Relaxed structures from a DFT study of these cases:
- Sn on Zn's site near the interface of amorphous Al2O3 on amorphous InGaZn4O7
- Sn on Zn's site with added H near the interface of amorphous Al2O3 on amorphous InGaZn4O7

They can include metastable forms and reference structures, such as a clean host or a free molecule. Learned potentials proposed many of the starting structures, and made any amorphous part.

A periodic cell (Al52Ga11HIn11O155SnZn43, charge +1), relaxed in r2SCAN:
274
Lattice="11 0 0 0 11 0 0 0 25.5228" pbc="T T T"
O 2.19 0.334 0.022
Al 3.632 1.361 0.072
Zn 3.59 4.408 0.058
Zn 0.561 1.327 0.231
O 5.546 3.916 0.172
O 8.564 7.747 0.175
Al 10.702 4.577 0.37
Zn 2.245 6.996 0.414
Zn 10.518 7.907 0.44
Zn 5.094 8.645 0.408
Ga 6.65 0.505 0.527
O 7.004 9.733 0.601
In 7.563 5.806 0.672
O 3.215 8.855 0.806
Zn 8.624 2.311 1.434
O 2.996 5.604 1.445
O 6.019 7.194 1.435
O 3.962 1.89 1.723
O 10.422 1.557 1.844
O 6.879 1.374 2.131
O 7.761 3.985 2.074
O 0.883 7.608 2.078
In 7.751 8.442 2.133
O 10.86 4.473 2.156
In 5.704 3.198 2.283
Zn 4.467 6.52 2.384
Zn 1.359 5.701 2.589
O 8.715 6.599 2.564
Zn 2.362 8.907 2.651
Zn 10.724 10.893 2.808
O 9.542 9.36 2.955
O 1.674 10.687 3.043
Ga 3.051 0.955 3.062
Zn 0.337 2.774 3.175
O 4.877 4.877 3.324
Zn 10.486 7.675 3.511
In 8.95 4.819 3.642
O 3.799 7.904 3.62
O 6.952 9.573 3.66
Zn 6.322 0.604 3.84
O 2.16 2.433 3.815
O 4.413 10.972 3.804
O 5.454 2.498 4.399
O 1.95 5.462 4.448
Zn 5.249 8.973 4.44
Ga 8.653 10.009 4.606
O 10.197 3.364 4.708
In 3.429 3.849 4.659
O 10.285 0.16 4.792
Zn 5.73 5.781 4.827
O 0.934 8.37 4.817
O 9.96 6.307 5.042
Zn 2.611 7.292 5.069
Zn 1.028 10.32 5.231
O 7.666 0.43 5.348
O 7.557 5.032 5.261
O 6.355 7.403 5.568
Zn 4.333 0.584 5.67
In 0.374 4.829 5.751
O 8.922 8.64 5.814
Zn 9.431 1.593 5.871
Ga 8.127 6.863 5.913
O 2.476 0.285 6.147
O 4.647 4.678 6.085
In 6.451 3.27 6.155
O 5.027 9.778 6.208
In 10.767 7.946 6.573
O 1.827 3.607 6.666
O 3.279 7.724 6.817
Zn 6.646 10.782 6.892
Zn 1.528 1.676 6.975
O 5.433 1.469 7.06
O 8.198 2.49 7.088
Zn 5.369 8.155 7.231
Zn 2.894 9.624 7.338
O 0.576 6.172 7.441
O 0.812 9.523 7.373
O 10.714 1.512 7.552
O 8.736 6.86 7.729
Zn 4.683 5.123 7.965
O 6.242 4.031 8.208
Zn 2.354 6.813 8.204
O 6.752 9.588 8.403
Zn 4.2 1.192 8.539
Zn 9.678 2.874 8.478
Ga 1.948 3.847 8.528
O 5.598 6.76 8.525
Zn 0.052 10.847 8.542
Zn 6.937 2.285 8.7
Zn 7.297 5.617 8.835
O 2.539 2.123 8.86
Zn 10.247 5.72 8.94
O 3.861 10.304 8.906
O 3.111 5.133 9.102
In 8.336 8.464 9.137
O 8.797 4.46 9.303
O 0.401 4.019 9.475
O 9.521 10.107 9.591
O 2.358 7.727 9.843
O 5.644 1.371 9.911
O 8.518 2.005 9.97
Zn 5.7 10.241 10.021
O 1.165 10.942 10.162
O 10.398 7.102 10.301
O 7.532 7.057 10.427
Zn 5.546 7.314 10.37
Ga 8.578 0.346 10.736
In 2.843 9.627 10.656
In 2.057 1.692 10.92
Ga 8.373 3.623 11.002
Ga 1.062 7.265 11.024
Zn 3.444 5.15 11.109
O 4.764 8.886 11.232
Ga 5.38 2.449 11.348
O 6.572 3.868 11.335
Zn 10.781 9.885 11.252
O 7.176 10.381 11.302
O 3.646 3.178 11.448
Zn 0.299 4.426 11.444
Zn 8.955 6.907 11.824
O 3.347 0.331 11.886
O 9.465 4.836 11.895
O 4.893 6.184 11.879
O 9.87 0.377 12.021
O 1.667 5.782 12.032
O 1.217 8.811 12.019
O 0.708 2.67 12.186
O 9.357 8.708 12.595
O 8.436 2.435 12.79
Zn 6.34 5.232 12.777
Zn 4.73 7.886 12.918
Ga 10.176 1.866 13.043
Zn 7.703 9.611 12.977
O 5.61 1.579 13.115
Al 4.06 0.58 13.44
O 7.878 6.33 13.524
Zn 10.974 8.707 13.616
Sn 4.259 3.618 13.847
Zn 8.94 4.716 13.82
Al 1.76 6.176 13.919
O 3.059 7.464 13.955
Ga 7.172 2.185 14.111
O 0.091 6.823 14.102
O 6.297 8.404 14.113
Zn 1.429 2.653 14.165
O 3.231 1.874 14.274
O 2.404 4.49 14.278
O 0.174 1.155 14.376
O 10.361 3.646 14.417
O 6.99 4.052 14.431
O 4.173 10.049 14.397
O 7.203 10.742 14.578
O 1.242 9.614 14.852
Al 7.516 7.327 14.951
Al 2.847 8.906 14.971
H 4.008 6.399 15.187
Al 5.789 9.817 15.254
Al 0.337 10.957 15.577
O 7.874 1.865 15.844
O 4.104 5.761 15.92
O 1.55 6.138 15.917
Al 10.888 6.828 15.899
O 9.05 7.747 15.868
Al 8.118 0.157 16.027
O 4.982 3.27 16.01
Al 6.28 4.587 16.014
O 9.682 10.369 15.978
Al 10.625 3.759 16.114
O 6.646 6.352 16.141
Al 2.496 4.68 16.15
O 1.369 3.274 16.271
O 5.368 0.167 16.567
O 10.068 5.404 16.596
O 3.189 8.367 16.62
O 6.486 8.92 16.677
O 0.899 0.563 17.044
Al 9.671 8.948 17.034
Al 4.918 1.832 17.067
O 0.271 8.213 17.076
O 7.55 4.154 17.162
O 9.876 2.855 17.36
Al 1.616 2.014 17.53
Al 3.537 6.548 17.515
Al 8.008 2.464 17.609
Al 8.715 5.318 17.727
O 7.746 0.047 17.785
Al 6.446 7.427 17.767
Al 1.863 8.638 17.835
O 3.326 1.576 17.858
O 3.001 4.777 17.856
Al 6.097 10.249 18.008
O 6.193 2.339 18.23
O 5.071 6.468 18.41
O 7.826 6.6 18.536
O 2.422 7.221 18.673
O 9.44 9.434 18.718
O 2.216 10.053 18.804
O 1.151 2.936 18.954
O 5.911 8.78 19.031
Al 3.339 0.369 19.208
O 8.786 1.913 19.205
Al 10.24 3.048 19.193
O 5.095 0.13 19.337
Al 8.946 0.146 19.314
O 9.281 4.603 19.264
Al 2.523 4.202 19.472
Al 5.777 3.108 19.742
O 3.97 3.145 20.063
O 6.5 4.704 20.093
O 1.158 5.289 20.095
Al 5.223 5.931 20.106
O 0.729 8.42 20.145
Al 10.001 8.529 20.11
Al 8.192 5.633 20.244
O 10.684 0.251 20.267
Al 2.022 6.973 20.375
Al 1.204 10.155 20.414
O 9.285 7.043 20.505
O 3.587 5.598 20.626
Al 5.027 8.658 20.579
O 7.737 10.78 20.593
O 2.466 0.439 20.766
Al 6.096 0.358 20.904
O 10.599 2.991 20.996
O 3.299 8.354 20.997
O 5.897 2.083 21.162
O 5.871 7.178 21.186
Al 0.618 4.342 21.455
Al 10.771 1.389 21.722
O 9.551 9.216 21.692
O 5.296 9.983 21.681
Al 4.223 2.664 21.843
O 2.252 3.737 22.056
O 8.399 5.566 22.088
O 1.846 6.641 22.163
Al 9.038 7.313 22.243
Al 8.39 10.472 22.271
O 0.961 10.097 22.352
O 9.24 1.115 22.543
Al 3.312 5.347 22.528
Al 2.376 0.326 22.576
O 3.975 1.159 22.759
O 4.742 4.109 22.801
Al 2.984 8.085 22.778
O 6.833 0.332 23.011
O 1.098 1.613 22.969
O 10.822 4.802 22.983
O 7.63 7.984 23.008
Al 5.983 7.242 23.102
O 4.225 6.844 23.159
O 10.458 7.503 23.302
O 7.574 3.384 23.402
Al 8.992 4.567 23.374
Al 10.627 9.331 23.392
Al 5.072 10.574 23.412
O 3.26 9.863 23.505
Al 7.907 1.664 23.569
Al 0.841 6.358 23.688
Al 1.677 3.26 23.805
O 8.968 9.956 23.936
Al 6.06 4.231 23.998
O 2.299 5.09 24.096
O 5.752 8.877 24.118
O 6.55 5.898 24.208
O 1.955 7.873 24.251
Al 7.702 8.899 24.587
O 3.07 2.747 24.763
Al 2.133 9.587 25.04
O 5.053 0.422 25.101
O 0.428 3.16 25.134
O 0.311 9.556 25.097
O 9.092 4.72 25.15
O 8.021 1.481 25.292
O 0.353 6.144 25.443

A periodic cell (Al52Ga11HIn11O155SnZn43, charge +1), relaxed in r2SCAN:
274
Lattice="11 0 0 0 11 0 0 0 25.5228" pbc="T T T"
Al 3.625 1.357 0.049
Zn 3.547 4.378 0.059
Zn 0.551 1.321 0.207
O 5.498 3.87 0.186
O 8.57 7.759 0.204
Al 10.692 4.566 0.361
Zn 2.245 6.989 0.415
Zn 5.091 8.662 0.434
Ga 6.649 0.509 0.535
Zn 10.521 7.898 0.457
O 7.008 9.739 0.617
In 7.574 5.821 0.698
O 3.207 8.852 0.809
Zn 8.623 2.316 1.448
O 2.986 5.59 1.441
O 6.019 7.201 1.453
O 3.93 1.886 1.708
O 10.42 1.547 1.835
O 6.875 1.373 2.144
O 7.741 3.985 2.076
O 10.845 4.456 2.149
O 0.879 7.593 2.082
In 7.747 8.447 2.15
In 5.685 3.181 2.28
Zn 4.462 6.504 2.372
Zn 1.345 5.684 2.573
O 8.707 6.593 2.578
Zn 2.352 8.899 2.643
Zn 10.709 10.885 2.801
O 9.537 9.35 2.976
O 1.662 10.678 3.031
Ga 3.042 0.942 3.05
Zn 0.332 2.759 3.164
O 4.864 4.863 3.316
Zn 10.476 7.657 3.503
In 8.936 4.803 3.639
O 3.796 7.896 3.6
O 6.953 9.572 3.68
Zn 6.325 0.587 3.841
O 2.149 2.418 3.811
O 4.409 10.955 3.78
O 5.431 2.477 4.4
O 1.938 5.449 4.432
Zn 5.234 8.967 4.427
In 3.417 3.836 4.649
Ga 8.657 10 4.628
O 10.185 3.349 4.698
O 10.284 0.154 4.795
Zn 5.727 5.765 4.81
O 0.928 8.361 4.799
O 9.942 6.3 5.037
Zn 2.602 7.277 5.033
Zn 1.034 10.316 5.209
O 7.546 5.004 5.256
O 7.67 0.431 5.357
O 6.357 7.387 5.546
Zn 4.344 0.594 5.642
In 0.359 4.82 5.728
O 8.912 8.632 5.848
Zn 9.43 1.594 5.87
Ga 8.12 6.838 5.912
O 2.484 0.288 6.112
O 4.646 4.66 6.067
In 6.447 3.251 6.154
O 5.026 9.777 6.195
O 1.816 3.602 6.638
In 10.773 7.946 6.554
O 3.292 7.723 6.765
Zn 1.533 1.668 6.947
Zn 6.645 10.77 6.895
O 5.441 1.459 7.043
O 8.207 2.492 7.101
Zn 5.382 8.146 7.209
O 0.825 9.522 7.345
Zn 2.92 9.624 7.293
O 0.561 6.162 7.414
O 10.721 1.516 7.542
O 8.698 6.792 7.726
Zn 4.689 5.125 7.928
Zn 2.353 6.81 8.128
O 6.23 4.014 8.211
O 6.756 9.56 8.394
Zn 4.213 1.2 8.522
Zn 9.69 2.854 8.503
Ga 1.931 3.852 8.494
O 5.59 6.751 8.504
Zn 0.047 10.839 8.504
Zn 6.973 2.29 8.708
O 2.549 2.139 8.828
Zn 7.282 5.572 8.866
Zn 10.21 5.688 8.893
O 3.844 10.32 8.872
O 3.099 5.146 9.037
In 8.329 8.402 9.13
O 8.792 4.414 9.35
O 0.402 4.028 9.467
O 9.506 10.07 9.543
O 2.318 7.75 9.749
O 5.667 1.371 9.889
O 8.546 1.966 10.007
Zn 5.677 10.225 9.995
O 1.128 10.965 10.142
O 10.323 7.1 10.226
Zn 5.523 7.306 10.346
O 7.498 7.012 10.426
In 2.812 9.632 10.611
Ga 8.532 0.271 10.687
In 2.056 1.723 10.872
Ga 1.003 7.266 10.889
Zn 3.474 5.187 10.993
Ga 8.39 3.594 11.062
O 4.723 8.879 11.162
Zn 10.772 9.836 11.165
Ga 5.386 2.466 11.311
O 6.586 3.87 11.33
O 7.152 10.309 11.291
O 3.658 3.234 11.402
Zn 0.251 4.42 11.455
O 3.365 0.369 11.769
O 1.654 5.802 11.929
O 4.87 6.19 11.866
Zn 8.87 6.833 11.854
O 1.159 8.766 11.938
O 9.44 4.856 11.959
O 9.764 0.184 12.051
O 0.639 2.627 12.107
O 9.3 8.562 12.66
O 8.508 2.429 12.808
Zn 6.32 5.207 12.788
Ga 10.193 1.703 12.912
Zn 4.737 7.941 12.883
Zn 7.694 9.579 12.998
O 5.595 1.619 13.06
Al 4.021 0.691 13.337
O 7.787 6.266 13.609
Zn 10.931 8.701 13.602
Sn 4.198 3.716 13.75
Al 1.943 6.298 13.68
O 3.045 7.676 13.809
Zn 8.967 4.665 13.952
O 3.124 2.017 14.053
Ga 7.211 2.031 14.093
O 6.237 8.486 14.08
Zn 1.287 2.805 14.209
O 4.133 10.206 14.287
O 0.002 1.325 14.446
O 7.01 3.896 14.433
O 2.479 4.724 14.357
O 0.465 6.965 14.365
O 10.64 4.006 14.49
O 1.144 9.83 14.604
O 7.147 10.836 14.558
Al 2.74 9.12 14.816
Al 7.312 7.325 14.968
Al 5.655 9.903 15.234
Al 0.269 0.042 15.541
H 4.562 6.358 15.838
O 7.974 1.849 15.878
Al 6.312 4.492 15.96
O 6.293 6.286 16.037
O 8.517 8.036 16.026
O 9.664 10.4 15.963
Al 8.079 0.127 16.053
O 4.806 3.433 16.06
Al 0.097 6.778 16.064
O 1.587 3.125 16.227
Al 10.93 4.178 16.205
O 3.671 6.138 16.174
Al 2.649 4.583 16.268
O 9.742 5.707 16.401
O 5.374 0.297 16.519
O 2.983 8.879 16.479
O 1.159 5.511 16.567
O 6.012 8.894 16.684
O 0.215 8.256 17.037
Al 9.576 8.978 17.02
O 0.865 0.518 17.051
Al 4.891 1.909 17.099
O 7.533 4.208 17.15
O 9.998 3.223 17.326
Al 1.625 1.955 17.533
Al 8.165 2.593 17.498
Al 8.696 5.369 17.728
Al 6.364 7.482 17.814
Al 1.855 8.788 17.756
O 7.691 10.841 17.77
O 3.33 1.554 17.906
Al 3.517 6.29 17.921
Al 5.985 10.235 17.968
O 3.128 4.582 18.059
O 6.224 2.373 18.208
O 7.738 6.599 18.537
O 5.087 6.485 18.591
O 2.371 7.326 18.638
O 9.516 9.447 18.734
O 2.154 10.086 18.896
O 8.937 1.857 18.962
O 1.168 2.867 18.992
Al 10.299 3.115 19.149
O 5.972 8.807 19.104
O 5.073 0.129 19.332
Al 8.955 0.114 19.262
Al 3.313 0.378 19.265
O 9.248 4.635 19.276
Al 5.807 3.069 19.747
Al 2.524 4.072 19.659
O 1.139 5.309 20.067
Al 9.992 8.54 20.138
O 4.008 3.036 20.174
O 6.512 4.655 20.158
Al 5.255 5.876 20.246
O 0.709 8.421 20.247
O 10.682 0.261 20.328
Al 8.159 5.65 20.254
Al 1.951 7.023 20.369
O 9.248 7.061 20.508
Al 1.183 10.171 20.479
Al 5.056 8.618 20.609
O 7.789 10.835 20.595
O 3.593 5.537 20.652
Al 6.118 0.303 20.845
O 2.478 0.434 20.838
O 10.544 3.041 20.978
O 3.326 8.31 21.001
O 6 2.03 21.169
O 5.9 7.154 21.263
Al 0.527 4.425 21.449
Al 10.757 1.444 21.714
O 9.527 9.216 21.718
O 5.333 9.965 21.686
Al 4.386 2.576 21.896
O 2.148 3.799 22.002
O 8.37 5.583 22.098
O 1.829 6.636 22.16
Al 9.021 7.328 22.257
Al 8.418 10.513 22.288
O 0.971 10.083 22.416
Al 3.272 5.321 22.526
Al 2.379 0.322 22.625
O 9.245 1.158 22.573
O 4.018 1.12 22.808
O 4.732 4.072 22.824
Al 2.988 8.061 22.783
O 1.096 1.627 22.954
O 10.766 4.836 22.997
O 6.858 0.307 23.066
O 7.632 7.963 23.072
O 4.216 6.806 23.178
Al 5.979 7.231 23.163
O 10.448 7.507 23.315
O 7.544 3.389 23.425
Al 8.948 4.588 23.391
Al 10.628 9.327 23.423
Al 5.095 10.552 23.423
O 3.279 9.832 23.509
Al 7.9 1.673 23.593
Al 0.824 6.361 23.695
Al 1.649 3.259 23.768
Al 6.036 4.221 24.041
O 8.986 9.971 23.959
O 2.272 5.071 24.089
O 5.743 8.864 24.144
O 6.536 5.88 24.261
O 1.951 7.856 24.254
Al 7.716 8.914 24.608
O 3.043 2.734 24.731
Al 2.133 9.571 25.032
O 5.051 0.403 25.125
O 0.407 3.154 25.113
O 0.314 9.536 25.132
O 9.074 4.722 25.166
O 8.018 1.494 25.315
O 2.182 0.33 25.489
O 0.349 6.135 25.452
